Relaxed structures from a DFT study of Mn at the coincidence interface of Ir(111) with O-terminated α-quartz SiO2(0001)

They can include metastable forms and reference structures, such as a clean host or a free molecule. Learned potentials proposed many of the starting structures, and made any amorphous part.

A slab (Ir78MnO48Si20, net moment 3.4 μB), relaxed in r2SCAN with the first 25 atoms held:
147
Lattice="9.5154 2.3545 0 -6.7967 7.0634 0 0 0 35.48" pbc="T T F"
Si 3.661 5.939 15.06
Si 1.976 1.242 15.155
Si 6.921 3.018 15.202
Si -1.114 5.531 15.216
O 3.867 4.544 15.885
O -5.101 6.904 15.916
O 6.925 4.425 15.984
O 2.847 6.952 16.038
O -1.066 4.178 16.082
O 1.692 2.418 16.311
O -1.355 6.789 16.251
O 6.952 1.861 16.377
Ir 4.201 4.455 17.87
Ir -5.232 6.776 17.913
Ir 0.219 2.044 17.989
Ir 2.89 2.078 17.992
Ir 5.61 2.068 18.002
Ir 8.272 2.054 17.991
Ir -3.903 4.432 18.013
Ir -1.19 4.361 18.028
Ir 1.52 4.444 18.036
Ir 6.935 4.45 17.953
Ir -2.529 6.747 17.958
Ir 0.112 6.715 18.015
Ir 2.864 6.812 17.964
O -1.038 1.631 6.497
O 3.728 2.915 6.498
O -4.233 4.864 6.524
O 0.682 6.345 6.505
O -1.4 2.829 7.51
O -4.857 6.011 7.458
O 0.127 7.463 7.52
O 3.143 3.933 7.601
Si -0.588 1.525 8.048
Si 4.14 2.726 8.052
Si -3.882 4.881 8.105
Si 0.961 6.187 8.091
O 0.94 1.609 8.489
O 5.606 3.059 8.577
O -2.449 5.327 8.643
O 2.394 6.425 8.741
O 3.525 1.544 8.959
O 0.171 5.122 9.003
O 8.184 2.908 9.089
O 4.987 6.157 9.123
Si 2.059 1.34 9.615
Si 6.704 2.781 9.724
Si -1.279 5.022 9.707
Si 3.525 6.043 9.82
O -4.832 6.915 10.244
O -1.458 3.534 10.305
O -0.257 8.361 10.317
O 3.298 4.564 10.436
O 1.865 2.392 10.826
O 6.531 3.853 10.93
O -1.369 6.076 10.93
O 3.449 7.106 11.031
Si -2.21 2.787 11.528
Si -5.529 6.184 11.52
Si -0.685 7.405 11.541
Si 2.51 3.677 11.553
O -6.774 7.062 12.049
O 1.282 4.499 12.217
O -3.246 3.759 12.281
O 0.668 7.038 12.351
O -1.776 8.104 12.488
O -1.095 2.328 12.591
O 3.568 3.219 12.679
O -4.46 6.011 12.724
Si -0.341 1.056 13.211
Si 1.255 5.793 13.199
Si -3.582 4.846 13.436
Si 4.418 2.132 13.512
O 2.784 5.936 13.696
O 1.009 1.568 13.916
O -2.246 5.497 14.062
O 8.232 2.72 14.315
O 5.637 2.867 14.255
O 0.323 5.648 14.499
O 3.488 1.396 14.611
O 5.119 6.504 14.637
Ir -1.187 1.297 20.098
Ir 4.238 1.304 20.116
Ir 5.588 3.658 20.107
Ir -3.914 6.014 20.119
Ir 1.523 6.014 20.112
Ir 4.23 6.009 20.135
Ir 2.893 8.372 20.096
Ir 1.533 1.279 20.177
Ir -2.568 3.629 20.154
Ir 0.165 3.636 20.183
Ir 2.902 3.655 20.165
Ir -1.21 5.979 20.191
Ir 0.157 8.352 20.214
Ir 0.162 0.498 22.355
Ir -1.202 2.847 22.351
Ir 4.24 2.849 22.355
Ir 6.959 2.847 22.385
Ir 1.528 2.85 22.384
Ir -2.56 5.209 22.378
Ir 0.161 5.201 22.367
Ir 2.887 5.207 22.366
Ir 5.595 5.197 22.375
Ir -3.919 7.553 22.363
Ir -1.189 7.562 22.395
Ir 1.526 7.555 22.356
Ir 4.237 7.551 22.385
Ir 0.164 2.061 24.597
Ir 2.882 2.064 24.604
Ir 5.598 2.066 24.609
Ir 8.318 2.069 24.602
Ir -3.909 4.421 24.595
Ir -1.199 4.416 24.601
Ir 1.522 4.418 24.605
Ir 4.243 4.419 24.601
Ir 6.96 4.419 24.599
Ir -5.277 6.762 24.587
Ir -2.567 6.778 24.593
Ir 0.163 6.775 24.6
Ir 2.882 6.774 24.595
Ir -1.194 1.286 26.805
Ir 1.523 1.28 26.799
Ir 4.24 1.283 26.806
Ir -2.554 3.637 26.811
Ir 0.171 3.637 26.813
Ir 2.874 3.641 26.822
Ir 5.592 3.637 26.809
Ir -3.919 5.988 26.818
Ir -1.196 5.989 26.794
Ir 1.522 5.985 26.804
Ir 4.239 5.99 26.808
Ir 0.166 8.339 26.827
Ir 2.877 8.343 26.807
Ir 0.164 0.495 28.973
Ir -1.203 2.839 28.984
Ir 1.526 2.809 29.027
Ir 4.255 2.846 28.985
Ir 6.958 2.856 28.98
Ir -2.556 5.212 28.976
Ir 0.127 5.221 29.017
Ir 2.911 5.231 29.023
Ir 5.607 5.206 28.977
Ir -3.913 7.558 28.975
Ir -1.201 7.554 28.977
Ir 1.524 7.569 28.987
Ir 4.24 7.558 28.979
Mn 1.518 4.421 30.98
